Relaxed structures: Pm-3m MgPd(100) on P4mm BaTiO3(100)

8 cells of MgPd(100) on 5 of BaTiO3(100), with [01-1] along [02-1]; the film is strained by +1.6% and +0.0% in the plane and −1.1% along its normal. The learned potential PET-MAD placed the film on the substrate, for up to three pairs of terminations. DFT then relaxed up to 6 Å on each side of the interface, with the rest of the substrate held and the rest of the film rigid, and the same atoms of each slab alone.

The interface (25 Ba, 32 Mg, 75 O, 32 Pd and 25 Ti atoms), relaxed in r2SCAN+rVV10:
189
Lattice="-7.9523 4.0379 0 -3.9762 -8.0758 0 0 0 44.8" pbc="T T F"
Ba -3.967 -8.055 7.149
O -5.971 -6.108 7.104
Ba -7.943 -4.018 7.149
Ba -3.967 -4.018 7.149
O -9.947 -2.07 7.104
O -5.971 -2.07 7.104
O -1.995 -2.07 7.104
Ba -7.943 0.02 7.149
Ba -3.966 0.02 7.149
O -5.971 1.968 7.104
O -3.985 -6.096 9.014
Ti -5.949 -6.001 8.997
O -9.943 -4.107 9.007
O -5.966 -4.107 9.007
O -7.961 -2.058 9.014
O -3.985 -2.058 9.014
Ti -9.925 -1.964 8.997
Ti -5.949 -1.964 8.997
Ti -1.972 -1.964 8.997
O -9.943 -0.069 9.007
O -5.966 -0.069 9.007
O -1.99 -0.069 9.007
O -7.961 1.98 9.014
O -3.985 1.98 9.014
Ti -5.949 2.074 8.997
O -5.966 -6.103 11.044
O -9.943 -2.065 11.044
O -5.966 -2.065 11.044
O -1.99 -2.065 11.044
O -5.966 1.973 11.044
Ba -3.973 -8.062 11.054
Ba -7.949 -4.024 11.054
Ba -3.973 -4.024 11.054
Ba -7.949 0.014 11.054
Ba -3.973 0.014 11.054
O -3.976 -6.101 13.014
Ti -5.964 -5.989 13.014
O -9.94 -4.123 13.014
O -5.964 -4.123 13.014
O -7.952 -2.064 13.014
O -3.976 -2.063 13.014
Ti -9.94 -1.951 13.014
Ti -5.964 -1.951 13.014
Ti -1.988 -1.951 13.014
O -9.94 -0.085 13.014
O -5.964 -0.085 13.014
O -1.988 -0.085 13.014
O -7.952 1.974 13.014
O -3.976 1.974 13.014
Ti -5.964 2.087 13.014
Ba -3.976 -8.063 15.003
O -5.964 -6.101 15.003
Ba -7.952 -4.025 15.003
Ba -3.976 -4.025 15.003
O -9.94 -2.064 15.003
O -5.964 -2.063 15.003
O -1.988 -2.063 15.003
Ba -7.952 0.013 15.003
Ba -3.976 0.013 15.003
O -5.964 1.974 15.003
O -3.976 -6.101 16.991
Ti -5.964 -5.989 16.991
O -9.94 -4.123 16.991
O -5.964 -4.123 16.991
O -7.952 -2.064 16.991
O -3.976 -2.063 16.991
Ti -9.94 -1.951 16.991
Ti -5.964 -1.951 16.991
Ti -1.988 -1.951 16.991
O -9.94 -0.085 16.991
O -5.964 -0.085 16.991
O -1.988 -0.085 16.991
O -7.952 1.974 16.991
O -3.976 1.974 16.991
Ti -5.964 2.087 16.991
Ba -3.976 -8.063 18.979
O -5.964 -6.101 18.979
Ba -7.952 -4.025 18.979
Ba -3.976 -4.025 18.979
O -9.94 -2.064 18.979
O -5.964 -2.063 18.979
O -1.988 -2.063 18.979
Ba -7.952 0.013 18.979
Ba -3.976 0.013 18.979
O -5.964 1.974 18.979
Ti -5.986 -6.048 20.901
Ti -9.938 -2.002 20.885
Ti -5.97 -2.031 20.903
Ti -1.953 -2.004 20.917
Ti -5.969 2.02 20.905
O -3.965 -6.08 21.025
O -9.942 -4.087 21.043
O -5.982 -4.079 20.988
O -7.977 -2.064 21.023
O -3.984 -2.054 20.999
O -5.978 -0.062 20.995
O -9.932 -0.05 20.996
O -1.97 -0.029 20.995
O -7.94 1.984 20.994
O -3.975 1.995 20.995
Ba -3.995 -4.025 22.814
Ba -3.95 -0.025 22.824
Ba -11.88 -4.021 22.949
Ba -7.933 -0.049 22.926
O -6.009 -6.068 23.049
Ba -8.018 -4.026 23.01
O -5.991 -2.118 23.048
O -1.921 -2.004 23.01
O -5.96 1.872 23.037
O -9.953 -1.978 23.13
Ti -6.05 -6.071 24.884
Ti -5.626 -2.097 24.881
Ti -1.849 -1.87 24.863
Ti -10.194 -1.635 24.921
Ti -5.965 1.803 24.881
O -3.866 -1.739 25.035
O -5.974 -4.1 25.112
O -2.313 -3.847 25.098
O -7.93 1.864 25.13
O -4.056 -6.232 25.154
O -6.199 -0.355 25.188
O -1.856 0.002 25.197
O -3.979 1.556 25.2
O -9.701 -4.561 25.288
O -8.604 -1.94 25.743
Mg -3.713 -0.081 26.582
Mg -4.55 -7.292 26.927
Mg -8.616 -5.102 27.007
Mg -7.051 -0.979 26.977
Mg -5.718 -4.15 27.148
Mg -2.808 -3.354 27.118
Mg -7.812 1.888 27.198
Mg -9.493 -2.298 27.497
Pd -4.835 -2.033 28.409
Pd -6.634 -6.253 28.452
Pd -1.88 -1.178 28.471
Pd -5.713 0.915 28.472
Pd -3.69 -5.303 28.637
Pd -10.701 -4.236 28.691
Pd -7.575 -3.245 28.777
Pd -8.773 -0.091 28.774
Mg -4.763 -7.278 30.143
Mg -8.671 -5.247 30.146
Mg -3.765 -0.132 30.078
Mg -5.651 -4.236 30.183
Mg -2.841 -3.143 30.155
Mg -6.71 -1.114 30.151
Mg -7.73 1.878 30.196
Mg -9.684 -2.202 30.294
Pd -6.716 -6.233 31.697
Pd -3.744 -5.23 31.726
Pd -10.698 -4.22 31.733
Pd -7.671 -3.2 31.73
Pd -4.756 -2.15 31.698
Pd -1.788 -1.171 31.695
Pd -8.732 -0.132 31.733
Pd -5.723 0.856 31.707
Mg -4.738 -7.228 33.237
Mg -8.714 -5.209 33.237
Mg -5.732 -4.2 33.237
Mg -2.75 -3.191 33.237
Mg -9.708 -2.181 33.237
Mg -6.726 -1.172 33.237
Mg -3.744 -0.162 33.237
Mg -7.72 1.857 33.237
Pd -6.724 -6.217 34.751
Pd -3.741 -5.208 34.751
Pd -10.7 -4.198 34.751
Pd -7.718 -3.189 34.751
Pd -4.736 -2.179 34.751
Pd -1.753 -1.17 34.751
Pd -8.712 -0.16 34.751
Pd -5.729 0.849 34.751
Mg -4.738 -7.228 36.343
Mg -8.714 -5.21 36.343
Mg -5.732 -4.2 36.343
Mg -2.75 -3.191 36.343
Mg -9.708 -2.181 36.343
Mg -6.726 -1.172 36.343
Mg -3.744 -0.162 36.343
Mg -7.72 1.857 36.343
Pd -6.726 -6.218 37.712
Pd -3.744 -5.209 37.712
Pd -10.702 -4.199 37.712
Pd -7.72 -3.19 37.712
Pd -4.738 -2.18 37.712
Pd -1.756 -1.171 37.712
Pd -8.714 -0.161 37.712
Pd -5.732 0.848 37.712

The strained slab of Pm-3m MgPd(100) alone (32 Mg and 32 Pd atoms), relaxed in r2SCAN+rVV10:
64
Lattice="-7.9523 4.0379 0 -3.9762 -8.0758 0 0 0 24" pbc="T T F"
Mg -4.734 -7.227 6.782
Mg -8.71 -5.208 6.782
Mg -5.728 -4.198 6.782
Mg -2.745 -3.189 6.782
Mg -9.704 -2.179 6.782
Mg -6.722 -1.17 6.782
Mg -3.74 -0.16 6.782
Mg -7.716 1.859 6.782
Pd -6.722 -6.217 8.209
Pd -3.74 -5.208 8.209
Pd -10.698 -4.198 8.209
Pd -7.716 -3.189 8.209
Pd -4.734 -2.179 8.209
Pd -1.752 -1.17 8.209
Pd -8.71 -0.16 8.209
Pd -5.728 0.849 8.209
Mg -4.734 -7.227 9.797
Mg -8.71 -5.208 9.797
Mg -5.728 -4.199 9.797
Mg -2.746 -3.189 9.797
Mg -9.704 -2.18 9.797
Mg -6.722 -1.17 9.797
Mg -3.74 -0.161 9.797
Mg -7.716 1.858 9.797
Pd -6.722 -6.218 11.295
Pd -3.74 -5.208 11.295
Pd -10.698 -4.199 11.295
Pd -7.716 -3.189 11.295
Pd -4.734 -2.18 11.295
Pd -1.752 -1.17 11.295
Pd -8.71 -0.161 11.295
Pd -5.728 0.849 11.295
Mg -4.734 -7.228 12.824
Mg -8.71 -5.209 12.824
Mg -5.728 -4.2 12.824
Mg -2.746 -3.19 12.824
Mg -9.704 -2.181 12.824
Mg -6.722 -1.171 12.824
Mg -3.74 -0.162 12.824
Mg -7.716 1.857 12.824
Pd -6.72 -6.217 14.338
Pd -3.737 -5.207 14.338
Pd -10.696 -4.198 14.338
Pd -7.713 -3.188 14.338
Pd -4.731 -2.179 14.338
Pd -1.749 -1.169 14.338
Pd -8.708 -0.16 14.338
Pd -5.725 0.849 14.338
Mg -4.734 -7.228 15.93
Mg -8.71 -5.209 15.93
Mg -5.728 -4.2 15.93
Mg -2.745 -3.19 15.93
Mg -9.704 -2.181 15.93
Mg -6.722 -1.171 15.93
Mg -3.739 -0.162 15.93
Mg -7.716 1.857 15.93
Pd -6.722 -6.218 17.299
Pd -3.74 -5.208 17.299
Pd -10.698 -4.199 17.299
Pd -7.716 -3.189 17.299
Pd -4.734 -2.18 17.299
Pd -1.752 -1.171 17.299
Pd -8.71 -0.161 17.299
Pd -5.728 0.848 17.299

The interface (25 Ba, 32 Mg, 75 O, 32 Pd and 25 Ti atoms), relaxed in r2SCAN+rVV10:
189
Lattice="-7.9523 4.0379 0 -3.9762 -8.0758 0 0 0 44.8" pbc="T T F"
O -5.971 -6.108 7.125
O -9.947 -2.07 7.125
O -5.971 -2.07 7.125
O -1.995 -2.07 7.125
O -5.971 1.968 7.125
Ba -3.967 -8.055 7.171
Ba -7.943 -4.018 7.171
Ba -3.967 -4.018 7.171
Ba -7.943 0.02 7.171
Ba -3.966 0.02 7.171
O -3.985 -6.096 9.036
Ti -5.949 -6.001 9.018
O -9.943 -4.107 9.028
O -5.966 -4.107 9.028
O -7.961 -2.058 9.036
O -3.985 -2.058 9.036
Ti -9.925 -1.964 9.018
Ti -5.949 -1.964 9.018
Ti -1.972 -1.964 9.018
O -9.943 -0.069 9.028
O -5.966 -0.069 9.028
O -1.99 -0.069 9.028
O -7.961 1.98 9.036
O -3.985 1.98 9.036
Ti -5.949 2.074 9.018
Ba -3.973 -8.062 11.076
O -5.966 -6.103 11.066
Ba -7.949 -4.024 11.076
Ba -3.973 -4.024 11.076
O -9.943 -2.065 11.066
O -5.966 -2.065 11.066
O -1.99 -2.065 11.066
Ba -7.949 0.014 11.076
Ba -3.973 0.014 11.076
O -5.966 1.973 11.066
O -3.976 -6.101 13.036
Ti -5.964 -5.989 13.036
O -9.94 -4.123 13.036
O -5.964 -4.123 13.036
O -7.952 -2.064 13.036
O -3.976 -2.063 13.036
Ti -9.94 -1.951 13.036
Ti -5.964 -1.951 13.036
Ti -1.988 -1.951 13.036
O -9.94 -0.085 13.036
O -5.964 -0.085 13.036
O -1.988 -0.085 13.036
O -7.952 1.974 13.036
O -3.976 1.974 13.036
Ti -5.964 2.087 13.036
Ba -3.976 -8.063 15.024
O -5.964 -6.101 15.024
Ba -7.952 -4.025 15.024
Ba -3.976 -4.025 15.024
O -9.94 -2.064 15.024
O -5.964 -2.063 15.024
O -1.988 -2.063 15.024
Ba -7.952 0.013 15.024
Ba -3.976 0.013 15.024
O -5.964 1.974 15.024
O -3.976 -6.101 17.012
Ti -5.964 -5.989 17.012
O -9.94 -4.123 17.012
O -5.964 -4.123 17.012
O -7.952 -2.064 17.012
O -3.976 -2.063 17.012
Ti -9.94 -1.951 17.012
Ti -5.964 -1.951 17.012
Ti -1.988 -1.951 17.012
O -9.94 -0.085 17.012
O -5.964 -0.085 17.012
O -1.988 -0.085 17.012
O -7.952 1.974 17.012
O -3.976 1.974 17.012
Ti -5.964 2.087 17.012
Ba -3.976 -8.063 19
O -5.964 -6.101 19
Ba -7.952 -4.025 19
Ba -3.976 -4.025 19
O -9.94 -2.064 19
O -5.964 -2.063 19
O -1.988 -2.063 19
Ba -7.952 0.013 19
Ba -3.976 0.013 19
O -5.964 1.974 19
Ti -9.969 -1.945 20.949
Ti -5.988 2.076 20.938
O -3.963 -6.109 20.987
Ti -5.979 -5.979 20.954
O -9.932 -4.141 20.989
O -5.952 -4.123 20.987
O -7.936 -2.071 21.012
O -3.954 -2.072 20.992
Ti -5.983 -1.954 20.965
Ti -2.015 -1.953 20.96
O -9.936 -0.097 20.992
O -5.959 -0.088 20.995
O -1.979 -0.095 21.006
O -7.931 1.961 20.997
O -3.962 1.962 20.998
Ba -3.974 -8.07 22.98
O -5.952 -6.067 22.988
Ba -7.944 -4.046 22.979
O -9.965 -2.086 22.988
O -5.905 -2.064 22.993
O -1.972 -2.103 22.988
Ba -7.987 -0.003 23.028
Ba -3.996 -0.017 23.001
O -5.958 1.97 23.024
Ba -3.959 -4.021 23.088
O -1.969 -0.061 24.842
Ti -6.015 -6.01 24.874
Ti -9.966 -2.068 24.874
O -7.899 -2.117 24.869
Ti -6.071 -1.958 24.894
Ti -1.967 -1.847 24.882
Ti -5.972 2.037 24.891
O -3.975 -6.19 25.007
O -9.814 -4.152 24.983
O -5.967 -4.134 24.991
O -3.882 -2.07 25.04
O -9.879 -0.229 25.044
O -6.035 -0.069 24.984
O -3.957 1.86 24.983
O -7.913 2.051 24.997
Pd -4.002 1.035 27.047
Pd -4.668 -6.137 27.132
Pd -8.97 -4.165 27.054
Pd -5.855 -3.396 27.101
Pd -3.207 -2.182 27.149
Pd -6.851 0.051 27.066
Pd -7.844 2.891 27.073
Pd -9.888 -0.834 27.183
Mg -7.863 -2.1 28.347
Mg -1.966 -0.09 28.357
Mg -6.913 -5.227 28.515
Mg -10.77 -3.113 28.532
Mg -5.028 -1.066 28.494
Mg -8.89 1.058 28.533
Mg -5.906 1.966 28.574
Mg -3.924 -4.153 28.668
Pd -4.91 -6.2 30.024
Pd -8.826 -4.099 30.032
Pd -5.945 -3.117 30.013
Pd -2.961 -2.059 30.027
Pd -9.819 -1.075 30.031
Pd -6.957 -0.068 30.026
Pd -3.924 0.877 30.025
Pd -7.907 3.019 30.035
Mg -6.889 -5.14 31.585
Mg -3.922 -4.121 31.595
Mg -10.861 -3.09 31.591
Mg -7.886 -2.093 31.59
Mg -4.937 -1.094 31.585
Mg -1.941 -0.08 31.592
Mg -8.903 0.955 31.59
Mg -5.909 1.948 31.58
Pd -4.915 -6.132 33.079
Pd -8.891 -4.113 33.079
Pd -5.909 -3.103 33.079
Pd -2.927 -2.094 33.079
Pd -9.885 -1.084 33.079
Pd -6.903 -0.075 33.079
Pd -3.921 0.935 33.079
Pd -7.897 2.953 33.079
Mg -6.903 -5.121 34.62
Mg -3.92 -4.112 34.62
Mg -10.879 -3.102 34.62
Mg -7.896 -2.093 34.62
Mg -4.914 -1.083 34.62
Mg -1.932 -0.074 34.62
Mg -8.891 0.936 34.62
Mg -5.909 1.945 34.62
Pd -4.915 -6.13 36.216
Pd -8.892 -4.111 36.216
Pd -5.909 -3.102 36.216
Pd -2.927 -2.092 36.216
Pd -9.886 -1.083 36.216
Pd -6.903 -0.073 36.216
Pd -3.921 0.936 36.216
Pd -7.897 2.955 36.216
Mg -6.907 -5.119 37.661
Mg -3.925 -4.109 37.661
Mg -10.883 -3.1 37.661
Mg -7.901 -2.09 37.661
Mg -4.919 -1.081 37.661
Mg -1.937 -0.071 37.661
Mg -8.895 0.938 37.661
Mg -5.913 1.948 37.661

The strained slab of Pm-3m MgPd(100) alone (32 Mg and 32 Pd atoms), relaxed in r2SCAN+rVV10:
64
Lattice="-7.9523 4.0379 0 -3.9762 -8.0758 0 0 0 24" pbc="T T F"
Pd -4.895 -6.137 6.72
Pd -8.872 -4.118 6.72
Pd -5.889 -3.109 6.72
Pd -2.907 -2.099 6.72
Pd -9.866 -1.09 6.72
Pd -6.883 -0.08 6.72
Pd -3.901 0.929 6.72
Pd -7.878 2.948 6.72
Mg -6.883 -5.128 8.081
Mg -3.901 -4.118 8.081
Mg -10.86 -3.109 8.081
Mg -7.878 -2.099 8.081
Mg -4.895 -1.09 8.081
Mg -1.913 -0.08 8.081
Mg -8.871 0.929 8.081
Mg -5.889 1.938 8.081
Pd -4.895 -6.137 9.662
Pd -8.871 -4.118 9.662
Pd -5.889 -3.109 9.662
Pd -2.907 -2.1 9.662
Pd -9.865 -1.09 9.662
Pd -6.883 -0.081 9.662
Pd -3.901 0.929 9.662
Pd -7.877 2.948 9.662
Mg -6.883 -5.128 11.208
Mg -3.901 -4.119 11.208
Mg -10.86 -3.109 11.208
Mg -7.877 -2.1 11.208
Mg -4.895 -1.09 11.208
Mg -1.913 -0.081 11.208
Mg -8.871 0.929 11.208
Mg -5.889 1.938 11.208
Pd -4.895 -6.138 12.715
Pd -8.871 -4.119 12.715
Pd -5.889 -3.109 12.715
Pd -2.907 -2.1 12.715
Pd -9.865 -1.09 12.715
Pd -6.883 -0.081 12.715
Pd -3.901 0.929 12.715
Pd -7.877 2.948 12.715
Mg -6.882 -5.127 14.256
Mg -3.9 -4.117 14.256
Mg -10.859 -3.108 14.256
Mg -7.876 -2.099 14.256
Mg -4.894 -1.089 14.256
Mg -1.912 -0.08 14.256
Mg -8.87 0.93 14.256
Mg -5.888 1.939 14.256
Pd -4.895 -6.136 15.852
Pd -8.871 -4.117 15.852
Pd -5.889 -3.107 15.852
Pd -2.907 -2.098 15.852
Pd -9.866 -1.089 15.852
Pd -6.883 -0.079 15.852
Pd -3.901 0.93 15.852
Pd -7.877 2.949 15.852
Mg -6.887 -5.124 17.297
Mg -3.905 -4.115 17.297
Mg -10.863 -3.106 17.297
Mg -7.881 -2.096 17.297
Mg -4.899 -1.087 17.297
Mg -1.917 -0.077 17.297
Mg -8.875 0.932 17.297
Mg -5.893 1.942 17.297

The interface (25 Ba, 32 Mg, 75 O, 32 Pd and 25 Ti atoms), relaxed in r2SCAN+rVV10:
189
Lattice="-7.9523 4.0379 0 -3.9762 -8.0758 0 0 0 44.8" pbc="T T F"
O -3.88 -6.147 6.927
O -9.894 -4.188 6.949
O -5.917 -4.189 6.949
O -7.856 -2.109 6.927
O -3.88 -2.109 6.927
O -9.893 -0.151 6.949
O -5.917 -0.151 6.949
O -1.941 -0.151 6.949
O -7.856 1.929 6.927
O -3.88 1.929 6.927
Ti -6.04 -5.98 7.059
Ti -10.016 -1.942 7.059
Ti -6.04 -1.942 7.059
Ti -2.064 -1.942 7.059
Ti -6.04 2.096 7.059
O -5.942 -6.109 8.939
Ba -7.971 -4.029 8.86
Ba -3.995 -4.029 8.86
O -9.918 -2.072 8.939
O -5.942 -2.072 8.939
O -1.966 -2.072 8.939
Ba -7.971 0.009 8.86
Ba -3.995 0.009 8.86
Ba -0.019 0.009 8.86
O -5.942 1.966 8.939
O -3.928 -6.114 10.927
Ti -6.033 -5.975 10.944
O -9.921 -4.141 10.929
O -5.945 -4.141 10.929
O -7.904 -2.076 10.927
O -3.928 -2.076 10.927
Ti -10.009 -1.937 10.944
Ti -6.033 -1.937 10.944
Ti -2.057 -1.937 10.944
O -9.921 -0.103 10.929
O -5.945 -0.103 10.929
O -1.969 -0.103 10.929
O -7.904 1.962 10.927
O -3.928 1.962 10.927
Ti -6.033 2.101 10.944
Ba -3.976 -8.063 12.912
O -5.964 -6.101 12.912
Ba -7.952 -4.025 12.912
Ba -3.976 -4.025 12.912
O -9.94 -2.064 12.912
O -5.964 -2.063 12.912
O -1.988 -2.063 12.912
Ba -7.952 0.013 12.912
Ba -3.976 0.013 12.912
O -5.964 1.974 12.912
O -3.976 -6.101 14.9
Ti -5.964 -5.989 14.9
O -9.94 -4.123 14.9
O -5.964 -4.123 14.9
O -7.952 -2.064 14.9
O -3.976 -2.063 14.9
Ti -9.94 -1.951 14.9
Ti -5.964 -1.951 14.9
Ti -1.988 -1.951 14.9
O -9.94 -0.085 14.9
O -5.964 -0.085 14.9
O -1.988 -0.085 14.9
O -7.952 1.974 14.9
O -3.976 1.974 14.9
Ti -5.964 2.087 14.9
Ba -3.976 -8.063 16.889
O -5.964 -6.101 16.889
Ba -7.952 -4.025 16.889
Ba -3.976 -4.025 16.889
O -9.94 -2.064 16.889
O -5.964 -2.063 16.889
O -1.988 -2.063 16.889
Ba -7.952 0.013 16.889
Ba -3.976 0.013 16.889
O -5.964 1.974 16.889
O -3.976 -6.101 18.877
Ti -5.964 -5.989 18.877
O -9.94 -4.123 18.877
O -5.964 -4.123 18.877
O -7.952 -2.064 18.877
O -3.976 -2.063 18.877
Ti -9.94 -1.951 18.877
Ti -5.964 -1.951 18.877
Ti -1.988 -1.951 18.877
O -9.94 -0.085 18.877
O -5.964 -0.085 18.877
O -1.988 -0.085 18.877
O -7.952 1.974 18.877
O -3.976 1.974 18.877
Ti -5.964 2.087 18.877
Ba -3.975 -8.059 20.845
Ba -7.96 -4.025 20.845
Ba -3.97 -4.028 20.845
O -9.939 -2.07 20.83
Ba -7.956 0.005 20.845
Ba -3.977 0.01 20.846
O -5.974 -6.092 20.867
O -5.952 -2.069 20.865
O -1.98 -2.053 20.864
O -5.971 1.967 20.866
O -3.996 -6.083 22.857
Ti -5.971 -5.988 22.873
O -9.951 -4.132 22.861
O -5.965 -4.106 22.871
O -7.926 -2.066 22.859
O -3.954 -2.067 22.857
Ti -9.948 -1.953 22.894
Ti -5.973 -1.977 22.873
Ti -1.984 -1.959 22.874
O -9.93 -0.052 22.863
O -5.968 -0.091 22.856
O -1.977 -0.063 22.854
O -7.95 1.972 22.87
O -3.985 1.986 22.853
Ti -5.979 2.071 22.874
O -9.94 -2.076 24.715
Ba -3.977 0 24.711
Ba -4.004 -8.038 24.757
O -6.024 -6.081 24.841
Ba -7.981 -4.058 24.757
Ba -3.95 -4.005 24.759
O -5.9 -2.065 24.843
O -1.974 -1.991 24.845
Ba -7.931 -0.021 24.756
O -5.97 1.92 24.838
Pd -6.614 -6.101 27.061
Pd -5.292 -1.989 27.066
Pd -2.026 -1.376 27.055
Pd -5.911 1.358 27.06
Pd -3.891 -5.275 27.438
Pd -10.701 -3.967 27.437
Pd -8.007 -2.805 27.442
Pd -9.15 -0.073 27.443
Mg -3.963 -0.005 28.457
Mg -4.984 -7.284 28.648
Mg -5.951 -4.045 28.606
Mg -7.94 2.02 28.609
Mg -8.726 -5.073 28.652
Mg -3.178 -3.012 28.657
Mg -6.918 -0.797 28.652
Mg -9.926 -2.022 28.933
Pd -6.874 -6.11 30.161
Pd -5.029 -1.973 30.162
Pd -2.025 -1.085 30.16
Pd -5.901 1.081 30.16
Pd -4.022 -5.087 30.267
Pd -10.884 -4.1 30.264
Pd -7.879 -2.997 30.267
Pd -8.968 0.058 30.266
Mg -3.963 -0.003 31.729
Mg -4.956 -7.113 31.765
Mg -8.89 -5.05 31.766
Mg -5.95 -4.041 31.77
Mg -3.012 -3.031 31.767
Mg -9.927 -2.022 31.818
Mg -6.945 -0.969 31.766
Mg -7.938 2.017 31.767
Pd -6.944 -6.059 33.271
Pd -3.962 -5.05 33.271
Pd -10.921 -4.04 33.271
Pd -7.939 -3.031 33.271
Pd -4.956 -2.022 33.271
Pd -1.974 -1.012 33.271
Pd -8.933 -0.003 33.271
Pd -5.95 1.007 33.271
Mg -4.956 -7.068 34.812
Mg -8.932 -5.049 34.812
Mg -5.95 -4.039 34.812
Mg -2.967 -3.03 34.812
Mg -9.926 -2.02 34.812
Mg -6.944 -1.011 34.812
Mg -3.961 -0.001 34.812
Mg -7.938 2.018 34.812
Pd -6.945 -6.058 36.408
Pd -3.962 -5.048 36.408
Pd -10.921 -4.039 36.408
Pd -7.939 -3.029 36.408
Pd -4.957 -2.02 36.408
Pd -1.974 -1.01 36.408
Pd -8.933 -0.001 36.408
Pd -5.95 1.009 36.408
Mg -4.96 -7.065 37.853
Mg -8.936 -5.046 37.853
Mg -5.954 -4.037 37.853
Mg -2.972 -3.027 37.853
Mg -9.93 -2.018 37.853
Mg -6.948 -1.008 37.853
Mg -3.966 0.001 37.853
Mg -7.942 2.02 37.853
